Relaxed crystal structures

LuYF6 (P21/m), relaxed in r2SCAN:
{"group": "P2_1/m", "cell": {"a": 6.255, "b": 6.809, "c": 4.404, "beta": 90.79}, "sites": [["Y", "2e", 0.3676, 0.25, 0.0592], ["Lu", "2e", 0.8699, 0.25, 0.4434], ["F", "2e", 0.5297, 0.25, 0.594], ["F", "2e", 0.02, 0.25, 0.902], ["F", "4f", 0.1621, 0.0627, 0.374], ["F", "4f", 0.6686, 0.0628, 0.129]]}

CaYF5 (P4/mmm), relaxed in r2SCAN:
{"group": "P4/mmm", "cell": {"a": 3.764, "c": 6.035}, "sites": [["Y", "1a", 0, 0, 0], ["Ca", "1d", 0.5, 0.5, 0.5], ["F", "4i", 0, 0.5, 0.2067], ["F", "1b", 0, 0, 0.5]]}

LuYF6 (P-6m2), relaxed in r2SCAN:
{"group": "P-6m2", "cell": {"a": 3.892, "c": 6.879}, "sites": [["Y", "1c", "1/3", "2/3", 0], ["Lu", "1f", "2/3", "1/3", 0.5], ["F", "1a", 0, 0, 0], ["F", "1b", 0, 0, 0.5], ["F", "2h", "1/3", "2/3", 0.3287], ["F", "2i", "2/3", "1/3", 0.1755]]}

LuYF6 (P-6), relaxed in r2SCAN:
{"group": "P-6", "cell": {"a": 5.82, "c": 3.537}, "sites": [["Y", "1c", "1/3", "2/3", 0], ["Lu", "1f", "2/3", "1/3", 0.5], ["F", "3j", 0.405, 0.3157, 0], ["F", "3k", 0.5965, 0.6773, 0.5]]}

LuYF6 (P-3), relaxed in r2SCAN:
{"group": "P-3", "cell": {"a": 5.819, "c": 7.073}, "sites": [["Y", "2d", "1/3", "2/3", 0.1261], ["Lu", "2d", "1/3", "2/3", 0.6237], ["F", "6g", 0.4042, 0.3167, 0.128], ["F", "6g", 0.4041, 0.3212, 0.6221]]}

LuYF6 (P-1), relaxed in r2SCAN:
{"group": "P-1", "cell": {"a": 6.809, "b": 5.82, "c": 7.072, "alpha": 89.99, "beta": 58.73, "gamma": 115.29}, "sites": [["Y", "2i", 0.334, 0.6669, 0.9575], ["Lu", "2i", 0.3328, 0.6665, 0.4591], ["F", "2i", 0.4049, 0.3172, 0.9196], ["F", "2i", 0.6818, 0.0867, 0.7809], ["F", "2i", 0.9134, 0.5943, 0.1713], ["F", "2i", 0.4033, 0.3208, 0.4261], ["F", "2i", 0.6802, 0.0837, 0.2881], ["F", "2i", 0.9161, 0.5971, 0.664]]}

YInF6 (P-1), relaxed in r2SCAN:
{"group": "P-1", "cell": {"a": 6.741, "b": 5.772, "c": 6.967, "alpha": 89.92, "beta": 58.97, "gamma": 115.28}, "sites": [["Y", "2i", 0.3345, 0.6668, 0.9567], ["In", "2i", 0.332, 0.6662, 0.4602], ["F", "2i", 0.4032, 0.3133, 0.9172], ["F", "2i", 0.6826, 0.0882, 0.776], ["F", "2i", 0.9126, 0.594, 0.1755], ["F", "2i", 0.4006, 0.3199, 0.4298], ["F", "2i", 0.6838, 0.0837, 0.29], ["F", "2i", 0.9154, 0.6005, 0.6612]]}

YScF6 (P-1), relaxed in r2SCAN:
{"group": "P-1", "cell": {"a": 6.663, "b": 5.723, "c": 6.834, "alpha": 89.95, "beta": 59.25, "gamma": 115.33}, "sites": [["Y", "2i", 0.335, 0.6667, 0.9559], ["Sc", "2i", 0.3317, 0.6659, 0.461], ["F", "2i", 0.4024, 0.3099, 0.9123], ["F", "2i", 0.6823, 0.0896, 0.7706], ["F", "2i", 0.9114, 0.5929, 0.1817], ["F", "2i", 0.4017, 0.3219, 0.4335], ["F", "2i", 0.6855, 0.0862, 0.2953], ["F", "2i", 0.9129, 0.599, 0.6569]]}

LuYF6 (P-6), relaxed in HSE06:
{"group": "P-6", "cell": {"a": 5.856, "c": 3.55}, "sites": [["Y", "1c", "1/3", "2/3", 0], ["Lu", "1f", "2/3", "1/3", 0.5], ["F", "3j", 0.4072, 0.3191, 0], ["F", "3k", 0.5933, 0.6747, 0.5]]}
